Relaxed surfaces of C3Re6N (P-6m2)

Miller indices refer to the conventional cell with roughly a = 2.8 Å, c = 31.8 Å. A slab's termination, or an adsorbate's site, needn't be the most stable one. Unless it was free, the lattice is the bulk crystal's, which may come from another functional.

A (0001) slab with C2NRe4 beyond the crystal's formula (C11N4Re22), relaxed in r2SCAN:
37
Lattice="2.8397 0 0 -1.4199 2.4593 0 0 0 71.3653" pbc="T T F"
N 0 1.64 7.298
Re 1.42 0.82 8.473
C 0 1.64 9.91
Re 1.42 0.82 11.283
Re 0 1.64 13.41
C 1.42 0.82 14.816
Re 0 1.64 16.205
Re 1.42 0.82 18.346
C 0 1.64 19.739
Re 1.42 0.82 21.138
Re 0 1.64 23.275
C 1.42 0.82 24.662
Re 0 1.64 26.067
Re 1.42 0.82 28.181
C 0 1.64 29.575
Re 1.42 0.82 30.967
N 0 1.64 32.213
Re 0 1.64 34.3
C 0 0 35.683
Re 0 1.64 37.065
N 0 1.64 39.152
Re 1.42 0.82 40.399
C 0 1.64 41.79
Re 1.42 0.82 43.184
Re 0 1.64 45.298
C 1.42 0.82 46.703
Re 0 1.64 48.09
Re 1.42 0.82 50.227
C 0 1.64 51.626
Re 1.42 0.82 53.019
Re 0 1.64 55.16
C 1.42 0.82 56.549
Re 0 1.64 57.955
Re 1.42 0.82 60.082
C 0 1.64 61.455
Re 1.42 0.82 62.892
N 0 1.64 64.067
